Relaxed surfaces of Ba7TiN6 (Pbcn)

Miller indices refer to the conventional cell with roughly a = 12.6 Å, b = 7.1 Å, c = 14.6 Å. A slab's termination, or an adsorbate's site, needn't be the most stable one. Unless it was free, the lattice is the bulk crystal's, which may come from another functional.

A (112) slab (84 Ba, 72 N and 12 Ti atoms), relaxed in r2SCAN+rVV10 with the first 56 atoms held:
168
Lattice="14.1363 0 0 6.8452 18.7967 0 0 0 29.19" pbc="T T F"
N 11.783 15.088 12.531
Ba 3.178 6.371 12.61
Ba 10.246 6.371 12.61
Ba 17.54 18.163 12.56
Ba 9.604 13.155 12.923
N 15.564 4.116 13.037
Ba 7.052 8.347 12.977
Ba 3.894 10.246 13.119
Ba 12.744 3.602 13.186
N 18.851 15.963 13.269
N 12.722 1.031 13.363
Ba 11.682 9.983 13.431
N 9.077 10.438 13.37
Ba 7.539 1.311 13.51
N 9.625 3.705 13.525
N 7.249 14.165 13.626
Ba 1.192 1.048 13.821
Ba 15.306 12.523 13.753
N 18.425 12.874 13.797
Ba 10.284 17.024 13.833
Ba 4.31 2.891 13.95
Ti 5.403 14.404 14.231
Ti 12.471 14.404 14.231
N 4.962 0.251 14.306
Ba 13.932 7.285 14.316
N 15.453 9.641 14.299
N 12.486 12.463 14.285
N 14.317 15.041 14.364
N 6.664 3.756 14.826
N 8.496 6.334 14.905
N 5.528 9.156 14.891
Ba 7.049 11.511 14.874
N 16.019 18.546 14.884
Ti 8.511 4.393 14.959
Ti 15.579 4.393 14.959
Ba 16.672 15.905 15.24
Ba 10.698 1.773 15.357
N 2.557 5.923 15.393
Ba 5.675 6.274 15.437
Ba 19.79 17.749 15.369
N 13.732 4.632 15.564
N 11.357 15.092 15.665
Ba 13.442 17.486 15.68
N 11.905 8.359 15.82
Ba 9.299 8.814 15.759
N 8.259 17.765 15.827
N 2.13 2.833 15.921
Ba 8.238 15.195 16.004
Ba 17.088 8.551 16.071
Ba 13.929 10.45 16.213
N 5.418 14.681 16.153
Ba 11.378 5.642 16.267
Ba 3.442 0.634 16.63
Ba 10.735 12.425 16.58
Ba 17.803 12.425 16.58
N 9.199 3.709 16.659
Ba 11.975 17.139 7.465
Ba 14.56 3.427 7.849
Ba 13.065 9.809 7.955
Ba 6.156 10.208 8.214
Ba 10.682 12.65 8.278
Ba 16.341 7.49 8.413
N 4.971 8.04 8.504
Ba 14.759 15.332 8.505
N 14.314 17.895 8.457
Ba 7.064 14.501 8.588
Ba 11.128 5.508 8.693
Ba 18.616 17.045 8.705
N 12.178 14.559 8.834
N 1.023 1.307 8.95
N 2.158 5.081 9.044
N 13.051 7.67 9.005
N 10.305 17.872 9.038
Ba 6.92 1.988 9.094
Ba 4.716 4.986 9.175
Ba 7.779 6.748 9.21
Ba 17.218 11.438 9.491
N 4.944 13.27 9.546
N 10.659 0.193 9.62
N 8.248 4.322 9.648
N 7.049 16.954 9.59
Ti 8.512 18.386 9.559
Ti 15.682 18.243 9.8
N 12.663 3.948 9.932
N 8.928 13.107 9.994
N 11.936 10.275 10.143
N 10.065 7.616 10.273
Ba 13.072 1.214 10.443
Ti 4.84 8.269 10.371
Ti 11.87 8.307 10.397
Ba 10.252 15.576 10.383
N 16.034 16.457 10.478
N 5.962 9.842 10.698
Ba 9.131 10.223 10.704
Ba 9.988 2.681 10.804
Ba 2.288 2.814 10.791
Ba 14.218 5.762 10.771
N 17.091 8.492 10.828
N 4.953 2.875 10.999
Ba 12.931 12.912 11.013
Ba 4.716 0.249 11.095
N 8.013 0.636 11.064
N 15.493 12.202 11.169
N 5.57 6.701 11.269
Ba 6.412 12.464 11.449
Ba 17.433 14.4 11.471
N 8.843 18.699 11.454
Ba 14.816 9.56 11.577
Ba 6.884 4.445 11.961
N 12.573 7.702 12.072
Ba 7.031 16.615 12.149
Ba 14.027 16.589 12.211
Ba 6.955 2.207 16.979
Ba 13.951 2.182 17.041
N 8.408 11.094 17.118
Ba 14.097 14.352 17.229
Ba 6.165 9.237 17.613
N 12.139 0.098 17.736
Ba 3.548 4.396 17.719
Ba 14.57 6.333 17.741
N 15.412 12.096 17.921
N 5.489 6.595 18.021
N 12.968 18.161 18.126
Ba 16.266 18.548 18.095
Ba 8.05 5.885 18.177
N 16.029 15.921 18.191
N 3.89 10.305 18.362
Ba 6.763 13.035 18.419
Ba 18.693 15.982 18.399
Ba 10.994 16.116 18.386
Ba 11.85 8.574 18.486
N 15.019 8.955 18.492
N 4.947 2.34 18.712
Ba 7.909 17.583 18.747
Ba 10.729 3.22 18.807
Ti 9.112 10.49 18.793
Ti 16.141 10.527 18.819
N 10.917 11.181 18.917
N 9.046 8.521 19.047
N 12.054 5.69 19.196
N 8.318 14.849 19.258
Ti 5.299 0.553 19.39
N 12.734 14.475 19.542
Ti 12.47 0.41 19.631
N 13.933 1.842 19.6
N 16.038 5.527 19.644
N 10.323 18.603 19.57
Ba 3.763 7.359 19.699
Ba 13.203 12.048 19.98
Ba 16.265 13.81 20.015
N 18.823 13.715 20.146
Ba 14.062 16.809 20.096
N 10.677 0.925 20.152
N 7.931 11.126 20.185
N 19.959 17.49 20.24
N 8.803 4.237 20.356
Ba 2.366 1.751 20.485
Ba 9.854 13.288 20.497
Ba 13.917 4.296 20.602
N 6.668 0.901 20.733
Ba 6.222 3.464 20.685
N 16.011 10.756 20.686
Ba 4.641 11.307 20.777
Ba 10.3 6.146 20.912
Ba 14.825 8.589 20.976
Ba 7.917 8.987 21.235
Ba 6.422 15.369 21.341
Ba 9.006 1.658 21.725

A (110) slab (56 Ba, 48 N and 8 Ti atoms), relaxed in r2SCAN+rVV10 with the first 48 atoms held:
112
Lattice="14.1363 0 0 0 14.3749 0 0 0 28.7762" pbc="T T F"
Ti 1.442 3.594 11.836
Ti 8.511 3.594 11.836
Ba 4.31 1.796 12.032
Ba 11.378 5.392 12.032
N 6.664 3.021 12.145
N 13.732 4.166 12.145
N 9.063 9.331 12.176
N 1.995 12.231 12.176
Ba 7.539 0.303 12.714
Ba 0.471 6.885 12.714
N 5.654 7.193 12.781
N 12.722 14.37 12.781
Ba 1.192 0.303 13.121
Ba 8.26 6.885 13.121
Ba 3.627 8.983 13.24
Ba 10.695 12.579 13.24
N 2.13 3.021 13.577
N 9.199 4.166 13.577
Ba 10.698 1.847 13.829
Ba 3.63 5.341 13.829
N 4.962 0.005 14.005
N 12.031 7.182 14.005
Ba 0.245 10.781 13.955
Ba 7.313 10.781 13.955
Ba 6.824 3.594 14.821
Ba 13.892 3.594 14.821
N 2.106 7.193 14.771
N 9.174 14.37 14.771
Ba 10.507 9.034 14.948
Ba 3.438 12.528 14.948
N 4.938 10.209 15.199
N 12.006 11.354 15.199
Ba 3.442 1.796 15.536
Ba 10.51 5.392 15.536
Ba 5.876 7.49 15.655
Ba 12.945 14.072 15.655
N 1.414 0.005 15.995
N 8.482 7.182 15.995
Ba 13.665 7.49 16.063
Ba 6.597 14.072 16.063
N 12.141 2.144 16.6
N 5.073 5.044 16.6
N 0.404 10.209 16.632
N 7.472 11.354 16.632
Ba 2.759 8.983 16.744
Ba 9.827 12.579 16.744
Ti 5.626 10.781 16.94
Ti 12.694 10.781 16.94
Ba 2.834 10.013 7.976
Ba 9.902 11.55 7.976
N 1.286 7.766 8.511
N 8.354 13.796 8.511
Ba 13.601 9.3 8.972
Ba 6.533 12.262 8.972
Ba 6.964 1.501 9.225
Ba 14.032 5.686 9.225
N 8.416 10.013 9.199
N 1.348 11.549 9.199
Ba 9.49 7.324 9.386
Ba 2.422 14.238 9.386
Ba 10.251 0.022 9.878
Ba 3.183 7.166 9.878
N 4.926 0.04 10.043
N 11.994 7.147 10.043
N 3.617 9.888 10.539
N 10.685 11.675 10.539
N 1.302 1.895 10.836
N 8.37 5.293 10.836
Ba 6.286 9.075 10.8
Ba 13.354 12.487 10.8
Ti 1.885 10.81 10.902
Ti 8.953 10.752 10.902
Ba 12.891 1.998 10.97
Ba 5.823 5.189 10.97
N 9.398 1.916 11.367
N 2.33 5.272 11.367
N 0.343 9.766 11.516
N 7.411 11.796 11.516
Ba 11.786 9.008 11.807
Ba 4.718 12.555 11.807
Ba 9.419 1.82 16.969
Ba 2.351 5.367 16.969
N 6.725 2.579 17.26
N 13.793 4.608 17.26
N 11.806 9.103 17.41
N 4.738 12.459 17.41
Ba 8.313 9.185 17.807
Ba 1.245 12.377 17.807
Ti 5.183 3.622 17.875
Ti 12.251 3.565 17.875
N 5.766 9.082 17.94
N 12.834 12.48 17.94
Ba 0.782 1.888 17.976
Ba 7.85 5.3 17.976
N 3.451 2.7 18.237
N 10.519 4.487 18.237
N 2.143 7.228 18.733
N 9.211 14.334 18.733
Ba 10.953 7.209 18.898
Ba 3.885 14.353 18.898
Ba 11.714 0.136 19.391
Ba 4.646 7.051 19.391
N 12.788 2.826 19.577
N 5.72 4.361 19.577
Ba 0.104 8.688 19.552
Ba 7.172 12.874 19.552
Ba 7.603 2.113 19.804
Ba 0.535 5.075 19.804
N 5.782 0.578 20.266
N 12.85 6.609 20.266
Ba 4.234 2.825 20.8
Ba 11.302 4.362 20.8

A (110) slab (84 Ba, 72 N and 12 Ti atoms), relaxed in r2SCAN+rVV10 with the first 48 atoms held:
168
Lattice="14.1363 0 0 0 14.3749 0 0 0 34.8317" pbc="T T F"
Ba 10.507 9.034 14.948
Ba 3.438 12.528 14.948
N 4.938 10.209 15.199
N 12.006 11.354 15.199
Ba 3.442 1.796 15.536
Ba 10.51 5.392 15.536
Ba 5.876 7.49 15.655
Ba 12.945 14.072 15.655
N 1.414 0.005 15.995
N 8.482 7.182 15.995
Ba 13.665 7.49 16.063
Ba 6.597 14.072 16.063
N 12.141 2.144 16.6
N 5.073 5.044 16.6
N 0.404 10.209 16.632
N 7.472 11.354 16.632
Ba 2.759 8.983 16.744
Ba 9.827 12.579 16.744
Ti 5.626 10.781 16.94
Ti 12.694 10.781 16.94
Ba 9.321 1.847 17.045
Ba 2.253 5.341 17.045
N 6.202 2.144 17.238
N 13.27 5.044 17.238
N 11.58 9.331 17.594
N 4.511 12.231 17.594
Ba 8.461 9.034 17.786
Ba 1.393 12.528 17.786
Ti 5.088 3.594 17.892
Ti 12.156 3.594 17.892
Ba 0.887 1.796 18.087
Ba 7.955 5.392 18.087
N 3.242 3.021 18.2
N 10.31 4.166 18.2
N 5.641 9.331 18.232
N 12.709 12.231 18.232
Ba 4.116 0.303 18.769
Ba 11.185 6.885 18.769
N 2.232 7.193 18.837
N 9.3 14.37 18.837
Ba 11.905 0.303 19.176
Ba 4.837 6.885 19.176
Ba 0.204 8.983 19.295
Ba 7.272 12.579 19.295
N 12.844 3.021 19.632
N 5.776 4.166 19.632
Ba 7.275 1.847 19.884
Ba 0.207 5.341 19.884
Ba 2.828 10.081 8.009
Ba 9.896 11.482 8.009
N 1.273 7.755 8.506
N 8.341 13.807 8.506
Ba 13.606 9.287 8.981
Ba 6.538 12.276 8.981
Ba 7.012 1.529 9.162
Ba 14.08 5.659 9.162
Ba 9.568 7.268 9.347
N 8.469 9.917 9.251
N 1.401 11.645 9.251
Ba 2.5 14.295 9.347
Ba 10.283 0.034 9.817
Ba 3.214 7.154 9.817
N 5.001 0.057 10.045
N 12.069 7.13 10.045
N 3.58 9.876 10.516
N 10.649 11.687 10.516
N 1.442 1.927 10.839
Ba 13.013 1.925 10.835
Ba 5.945 5.262 10.835
N 8.51 5.26 10.839
Ba 6.266 9.124 10.776
Ba 13.334 12.438 10.776
Ti 8.969 10.711 10.946
Ti 1.901 10.851 10.946
N 9.297 1.827 11.323
N 2.229 5.36 11.323
N 0.326 9.836 11.522
N 7.394 11.726 11.522
Ti 1.438 3.635 11.849
Ti 8.507 3.553 11.849
Ba 11.796 8.994 11.837
Ba 4.728 12.568 11.837
Ba 4.34 1.875 11.988
Ba 11.409 5.312 11.988
N 6.62 3.2 12.11
N 13.689 3.987 12.11
N 9.165 9.366 12.3
N 2.097 12.197 12.3
Ba 7.514 0.157 12.537
Ba 0.445 7.031 12.537
N 5.725 7.22 12.606
N 12.793 14.342 12.606
Ba 1.248 0.335 13.088
Ba 8.316 6.852 13.088
Ba 3.655 8.955 13.197
Ba 10.723 12.607 13.197
N 2.14 3.17 13.588
N 9.208 4.017 13.588
Ba 10.686 1.758 13.741
Ba 3.618 5.43 13.741
N 4.953 0.042 13.988
N 12.021 7.145 13.988
Ba 7.336 10.683 14.025
Ba 0.268 10.879 14.025
N 2.07 7.289 14.697
N 9.138 14.274 14.697
Ba 6.8 3.569 14.814
Ba 13.868 3.619 14.814
Ba 3.913 10.806 20.017
Ba 10.982 10.756 20.017
N 1.576 0.101 20.134
N 8.644 7.086 20.134
Ba 10.446 3.496 20.807
Ba 3.378 3.692 20.807
N 12.829 7.23 20.843
N 5.761 14.333 20.843
Ba 7.096 8.945 21.091
Ba 0.028 12.617 21.091
N 1.506 10.357 21.244
N 8.574 11.205 21.244
Ba 14.127 1.768 21.635
Ba 7.059 5.42 21.635
Ba 2.398 7.523 21.744
Ba 9.466 14.04 21.744
N 12.057 0.033 22.226
N 4.989 7.155 22.226
Ba 10.268 7.344 22.295
Ba 3.2 14.218 22.295
N 8.617 2.178 22.532
N 1.549 5.009 22.532
N 11.161 10.388 22.721
N 4.093 11.174 22.721
Ba 13.441 9.063 22.843
Ba 6.373 12.5 22.843
Ba 5.986 1.807 22.994
Ba 13.054 5.381 22.994
Ti 9.275 10.74 22.983
Ti 2.207 10.822 22.983
N 3.319 2.649 23.309
N 10.388 4.538 23.309
N 8.485 9.015 23.509
N 1.417 12.547 23.509
Ti 8.813 3.524 23.885
Ti 1.745 3.664 23.885
N 2.204 9.115 23.993
Ba 4.769 9.113 23.996
N 9.272 12.448 23.993
Ba 11.837 12.45 23.996
Ba 11.516 1.937 24.056
Ba 4.448 5.251 24.056
N 0.065 2.688 24.316
N 7.133 4.499 24.316
N 12.781 7.245 24.787
N 5.713 14.318 24.787
Ba 7.499 7.221 25.015
Ba 0.431 14.341 25.015
Ba 8.214 0.08 25.484
Ba 1.146 7.107 25.484
N 9.312 2.73 25.58
N 2.244 4.458 25.58
Ba 10.77 8.716 25.67
Ba 3.702 12.846 25.67
Ba 4.176 2.099 25.85
Ba 11.244 5.088 25.85
N 2.373 0.568 26.326
N 9.441 6.62 26.326
Ba 0.818 2.893 26.823
Ba 7.886 4.294 26.823

A (212) slab (84 Ba, 72 N and 12 Ti atoms), relaxed in r2SCAN+rVV10 with the first 76 atoms held:
168
Lattice="18.5738 0 0 -8.1541 17.0763 0 0 0 29.5187" pbc="T T F"
Ba 1.274 15.485 12.247
N 13.027 3.949 12.39
N -0.666 10.046 12.45
Ti 1.542 2.146 12.515
Ba 10.792 2.128 12.542
N -2.131 6.399 12.549
N 4.087 9.979 12.554
Ba 3.529 12.695 12.616
Ba 10.211 8.509 12.669
N 1.135 0.263 12.764
N 6.34 12.176 12.875
Ba 15.838 3.929 12.97
Ba -4.208 16.821 13.023
N 3.388 2.46 13.085
N 9.607 6.04 13.09
Ba -3.316 10.311 13.097
Ti 5.933 10.293 13.124
N 8.141 2.393 13.189
N 13.022 8.49 13.249
Ba -1.953 14.03 13.392
N 0.276 3.229 13.512
N 5.604 5.649 13.699
Ba -0.065 7.783 13.707
Ba 11.827 12.054 13.708
Ba 7.408 14.576 13.664
Ba 2.747 5.193 13.859
N -4.81 14.075 13.874
N -1.197 16.62 13.886
Ba 11.959 5.667 14.242
Ba 0.67 11.606 14.313
N 10.07 0.252 14.407
Ba 7.352 7.421 14.367
N 14.823 0.185 14.511
Ti 8.224 0.902 14.455
Ba 17.474 0.884 14.482
Ba 5.577 3.02 14.483
N 9.76 13.684 14.483
Ba 4.105 15.825 14.481
Ba 15.262 6.931 15.036
Ba 3.366 9.067 15.037
N 6.016 9.765 15.008
Ba 8.58 11.202 15.037
N 2.925 13.343 15.035
Ti 12.615 9.049 15.064
N 10.769 9.699 15.112
Ba 13.488 2.53 15.152
Ba -6.558 15.421 15.205
Ba 8.88 4.284 15.277
N -4.692 10.407 15.633
N -1.078 12.952 15.645
Ba -0.481 4.758 15.659
Ba 2.331 2.168 15.812
N 15.236 4.302 15.82
Ba 0.858 14.973 15.81
Ba 5.277 12.452 15.854
N 1.99 6.722 16.007
Ba -3.935 12.997 16.126
N 7.817 1.461 16.269
N 12.698 7.558 16.329
N 11.233 3.911 16.429
N -1.122 7.491 16.434
Ba -2.572 16.717 16.422
Ti 6.752 16.734 16.394
Ba 5.001 6.022 16.549
Ba -1.681 10.207 16.495
N 6.345 14.852 16.644
Ba 10.628 1.442 16.849
N 1.131 9.688 16.755
Ba 9.156 14.333 16.903
N 4.397 3.552 16.97
Ti 0.723 7.805 17.004
Ba 10.047 7.823 16.976
N 8.598 17.049 16.965
N 7.813 6.002 17.129
N -5.223 16.982 17.069
Ba 11.411 11.543 17.272
Ba 10.599 10.146 7.714
Ba 13.347 7.399 7.94
Ba 9.155 14.761 8.453
Ba 15.535 4.328 8.597
N 12.53 11.432 8.599
Ba -3.19 11.044 8.665
N 9.578 12.283 8.794
Ba 0.126 13.782 9.278
N 13.364 4.929 9.401
N 11.441 7.999 9.427
N -3.615 8.535 9.449
Ba 3.176 16.811 9.379
Ba 2.247 0.025 9.466
N -0.462 10.845 9.543
Ti 11.34 12.691 9.451
N 11.452 14.678 9.503
N 0.75 16.201 9.975
Ba 10.92 5.666 10.117
Ba -1.244 8.352 10.204
N 12.22 1.854 10.413
N 15.361 2.836 10.516
Ba 6.026 13.924 10.536
N 4.404 0.217 10.619
Ba 17.522 1.19 10.615
N 1.445 2.545 10.626
Ba 4.016 2.835 10.645
Ti 13.386 3.335 10.635
Ba 12.77 9.841 10.681
N 8.054 15.591 10.876
Ba 7.044 0.633 11.055
Ba 1.857 9.571 11.074
Ba 8.583 11.407 11.119
Ba -4.659 13.793 11.089
Ba 0.295 5.002 11.22
Ti -0.893 11.529 11.218
N -2.81 12.023 11.152
N 11.247 12.111 11.27
Ba 14.134 6.755 11.441
N 4.317 15.339 11.597
Ba 14.22 0.328 11.725
Ba 4.774 7.535 11.715
N 0.296 12.997 11.774
Ba 7.712 4.76 12.018
N 1.893 6.956 11.981
Ba 10.458 14.896 11.963
N 7.244 9.168 12.309
N 13.595 0.783 17.21
N 0.373 2.995 17.537
Ba 13.127 5.191 17.501
Ba 2.227 12.131 17.555
N -6.184 14.03 17.745
Ba 16.065 2.416 17.804
Ba 6.619 9.623 17.793
N 8.368 11.688 17.922
Ba 6.706 3.196 18.078
N 1.438 14.916 18.249
Ba 1.971 4.949 18.299
Ti -4.996 15.499 18.301
Ba 0.409 0.38 18.445
Ba -1.229 13.234 18.429
N -3.079 15.004 18.367
Ba 4.102 15.62 18.4
Ba 13.795 9.318 18.464
N 4.631 11.436 18.643
Ba 8.07 0.11 18.838
Ti 7.453 6.616 18.884
Ba -1.75 7.116 18.873
N 0.821 7.406 18.893
Ba 3.317 8.761 18.903
N -2.139 9.734 18.899
N 5.478 7.115 19.003
Ba 6.66 13.104 18.983
N 8.619 8.097 19.106
Ba 3.51 1.599 19.314
Ba 9.919 4.285 19.402
N 11.936 10.827 19.544
N 1.233 12.349 20.016
N -5.426 16.182 19.976
N 5.881 1.416 20.07
N 9.398 1.952 20.091
N 7.476 5.022 20.118
Ba 0.019 9.926 20.053
Ba 9.51 10.216 20.14
Ti 1.346 14.337 20.068
Ba -6.014 13.245 20.241
N 3.108 14.745 20.725
Ba 5.304 5.623 20.922
N 0.155 15.595 20.92
Ba -2.698 15.983 20.854
Ba 3.531 12.266 21.066
Ba 7.492 2.552 21.579
Ba 2.086 16.882 21.805

A (102) slab (56 Ba, 48 N and 8 Ti atoms), relaxed in r2SCAN+rVV10 with the first 48 atoms held:
112
Lattice="6.9558 0 0 0 28.5035 0 0 0 27.9175" pbc="T T F"
N 1.754 0.267 11.992
Ba 4.172 4.958 11.986
Ba 6.262 12.082 11.988
N 5.201 14.519 11.992
Ba 2.784 19.209 11.986
Ba 0.694 26.334 11.988
Ti 2.931 1.812 12.232
Ba 6.459 1.812 12.232
Ba 1.788 9.449 12.179
Ba 0.497 16.064 12.232
Ti 4.024 16.064 12.232
Ba 5.167 23.7 12.179
Ba 5.167 8.428 12.284
Ba 1.788 22.68 12.284
N 1.754 3.358 12.471
Ba 0.694 5.794 12.475
Ba 2.784 12.919 12.477
N 5.201 17.61 12.471
Ba 6.262 20.046 12.475
Ba 4.172 27.171 12.477
N 4.181 10.686 13.247
N 2.775 24.938 13.247
N 4.049 1.641 13.811
N 2.907 15.893 13.811
N 5.232 6.158 14.106
N 1.723 20.409 14.106
N 0.703 12.509 14.311
N 6.253 26.761 14.311
N 0.571 8.417 14.41
N 6.385 22.669 14.41
Ba 5.266 14.047 14.865
Ba 1.689 28.299 14.865
Ba 2.273 3.422 15.195
Ba 4.683 17.674 15.195
Ba 2.981 7.126 15.335
Ti 6.409 7.126 15.335
Ba 5.751 10.498 15.281
Ti 0.546 21.378 15.335
Ba 3.975 21.378 15.335
Ba 1.205 24.75 15.281
Ba 5.751 3.754 15.389
Ba 1.205 18.006 15.389
Ba 2.273 10.829 15.475
Ba 4.683 25.081 15.475
Ba 5.266 0.205 15.805
Ba 1.689 14.456 15.805
N 0.571 5.835 16.26
N 6.385 20.086 16.26
N 1.728 9.859 8.151
N 5.228 24.111 8.151
Ba 1.098 13.582 8.558
Ba 5.858 27.833 8.558
Ba 5.254 3.119 8.754
Ba 1.385 7.534 8.837
Ba 1.702 17.37 8.754
Ba 5.571 21.786 8.837
N 6.153 12.138 8.916
N 0.803 26.39 8.916
Ba 5.008 7.09 9.107
Ba 1.948 21.341 9.107
Ba 3.896 10.622 9.212
Ba 3.06 24.874 9.212
N 0.176 1.727 9.268
Ti 0.472 10.643 9.278
N 6.78 15.978 9.268
Ti 6.484 24.894 9.278
Ba 2.189 0.235 9.373
Ba 4.766 14.487 9.373
Ba 1.599 3.78 9.767
Ba 5.357 18.032 9.767
N 6.574 9.107 10.14
N 0.382 23.359 10.14
N 6.231 5.222 10.249
N 0.725 19.473 10.249
N 1.703 11.641 10.477
N 5.253 25.893 10.477
N 3.898 2.139 10.623
N 3.058 16.391 10.623
N 3.089 7.215 10.849
N 3.867 21.467 10.849
N 0.726 1.801 16.58
N 5.362 8.103 16.626
N 3.925 12.745 16.567
N 6.23 16.053 16.58
N 1.593 22.355 16.626
N 3.031 26.997 16.567
N 4.121 3.639 17.493
N 2.834 17.891 17.493
Ba 0.719 8.558 18.139
N 1.946 10.886 18.123
Ba 6.237 22.809 18.139
N 5.01 25.138 18.123
Ba 1.713 4.914 18.349
Ba 5.027 6.102 18.338
Ti 3.1 12.507 18.281
Ba 6.661 12.597 18.286
Ba 5.243 19.166 18.349
Ba 1.929 20.353 18.338
Ba 0.294 26.848 18.286
Ti 3.855 26.759 18.281
Ba 2.639 1.241 18.428
N 2.755 7.098 18.38
Ba 4.317 15.493 18.428
N 4.201 21.349 18.38
N 2.067 14.241 18.504
N 4.889 28.493 18.504
Ba 6.02 2.173 18.708
Ba 0.936 16.424 18.708
Ba 3.969 9.547 19.146
Ba 2.986 23.798 19.146
N 4.531 12.041 19.373
N 2.425 26.292 19.373

A (113) slab (84 Ba, 72 N and 12 Ti atoms), relaxed in r2SCAN+rVV10 with the first 66 atoms held:
168
Lattice="14.1363 0 0 -3.8685 23.1659 0 0 0 28.8778" pbc="T T F"
N 11.808 9.801 12.128
N 2.334 13.341 12.054
Ba 13.929 0.996 12.278
Ba 11.155 12.459 12.308
Ba 2.536 6.535 12.416
Ba -0.239 17.999 12.445
N 1.883 9.194 12.595
N 11.357 5.653 12.67
Ba 5.654 8.316 12.91
Ba 3.667 2.858 13.033
Ba 10.735 2.858 13.033
Ba 8.238 5.686 13.022
Ba 10.739 19.831 12.964
N 5.418 5.153 13.066
Ba -0.694 7.996 13.163
Ba 4.391 19.512 13.217
N 1.786 19.969 13.248
N -0.627 13.131 13.339
N 8.36 1.527 13.356
N 8.259 8.241 13.363
Ba 2.313 22.721 13.353
Ba 3.407 11.082 13.463
Ba 6.641 16.691 13.545
Ti 1.219 13.729 13.596
Ti 8.288 13.729 13.596
N 1.205 15.641 13.932
Ba -0.019 4.535 13.999
N 8.162 19.003 13.999
Ba 8.015 21.935 14.04
N 3.826 0.404 14.244
N 8.976 12.008 14.228
N 6.441 13.842 14.237
N -3.003 22.271 14.153
N 1.292 2.238 14.253
N 9.402 15.141 14.328
Ba -1.616 15.476 14.441
Ba 10.287 9.711 14.482
N -1.763 18.409 14.482
N 5.195 21.77 14.549
Ti 1.98 0.517 14.885
Ti 9.048 0.517 14.885
Ba -0.242 20.72 14.936
Ba 6.861 3.164 15.018
N 10.895 1.115 15.142
N 2.009 6.005 15.118
N 1.907 12.719 15.126
Ba 4.087 14.691 15.128
N 4.614 17.443 15.233
Ba 10.962 6.25 15.318
Ba 2.008 17.9 15.264
N 4.85 9.093 15.415
Ba -0.467 11.388 15.448
Ba 6.601 11.388 15.448
Ba 2.03 8.559 15.459
Ba 9.797 17.581 15.517
Ba 4.614 5.93 15.571
N -1.089 8.593 15.811
N 8.385 5.052 15.886
Ba 6.638 19.413 16.036
Ba 7.732 7.711 16.065
Ba 13.249 1.787 16.173
Ba 10.475 13.25 16.203
N 7.934 0.905 16.428
N 12.597 4.445 16.353
Ba 2.231 3.567 16.668
Ba 7.316 15.082 16.721
Ba 0.15 17.357 8.246
N -1.693 18.902 8.278
Ba 3.768 22.936 8.703
Ba 6.539 6.987 8.935
Ba -2.526 21.148 8.858
N 4.827 20.252 9.097
Ba -0.369 7.253 9.223
Ba 4.045 1.648 9.26
Ba 9.715 4.189 9.355
Ba 11.791 1.012 9.564
N 9.192 1.513 9.707
N 11.727 6.061 9.678
N 2.475 17.852 9.917
Ti 4.258 18.381 9.85
Ba 1.258 3.59 10
Ti -2.295 18.4 10.007
Ba 3.741 9.51 10.239
N 4.263 20.39 10.208
N 1.763 1.04 10.384
N 7.199 5.169 10.418
N -1.435 16.655 10.435
N 5.793 0.11 10.512
N 4.775 7.074 10.616
N 9.995 18.437 10.551
Ba 1.442 20.291 10.636
N 4.073 3.825 10.652
Ba -0.089 14.532 10.78
N 12.454 3.152 11.016
N -1.458 19.923 10.984
Ba 7.752 19.535 11.052
Ba 7.08 2.417 11.173
Ti 12.449 5.091 11.164
Ti 5.312 5.235 11.161
Ba 10.356 7.822 11.19
N 5.239 17.684 11.228
N 0.133 5.81 11.29
Ba 9.866 15.963 11.313
Ba 5.593 13.338 11.497
N 7.899 22.406 11.492
N 5.499 10.75 11.572
Ba 0.275 11.001 11.601
N 8.309 13.582 11.709
Ba 5.379 22.68 11.682
Ba 8.087 10.842 11.757
Ba 3.019 16.14 11.931
Ba -0.951 22.463 11.894
N 1.942 0.632 16.84
Ba 0.894 14.691 16.801
Ba 4.796 1.021 16.871
Ba 9.963 3.106 16.863
N 4.847 3.636 16.946
N -1.719 14.965 17.022
N 1.11 19.669 17.047
Ba -3.486 21.144 17.04
Ba 3.338 21.206 17
Ba -0.072 6.611 17.215
N 10.069 8.546 17.205
Ti 4.948 9.054 17.331
Ti 11.919 9.179 17.317
Ba -1.139 17.679 17.267
Ba 3.159 11.882 17.377
N 11.951 11.101 17.463
Ba 6.998 22.844 17.686
N 6.161 10.524 17.84
N 5.524 7.238 17.856
Ba 4.662 17.062 17.9
N 7.887 17.332 17.865
N 3.049 9.05 18.029
N 4.501 14.157 17.983
N 8.149 20.545 18.042
N 1.923 16.783 18.111
N 10.734 18.596 18.128
Ba 6.662 4.908 18.236
N 8.667 13.466 18.236
Ba 8.972 10.796 18.434
Ti 1.764 18.664 18.609
Ti 8.873 18.84 18.649
Ba -0.241 21.36 18.602
N 12.601 8.188 18.797
N 0.989 12.679 18.785
N 12.487 1.585 18.963
Ba -1.542 13.15 18.974
N 3.589 19.359 18.964
N 1.955 22.577 19.009
Ba 12.787 3.952 19.106
Ba 7.563 0.992 19.158
Ba 0.562 10.076 19.151
Ba 9.66 15.896 19.186
Ba 6.186 12.728 19.258
Ba 1.156 0.893 19.352
Ba 3.64 7.118 19.433
Ba 10.436 7.262 19.387
Ba 2.519 14.795 19.685
N -2.899 21.684 19.67
N 0.6 19.367 19.953
Ba 5.975 20.021 19.992
N 5.793 22.649 19.972
N 8.963 19.009 20.514
Ba -2.432 19.248 20.496
Ba 8.969 21.476 20.65
Ba 2.462 20.839 20.876
Ba 10.841 1.301 20.999
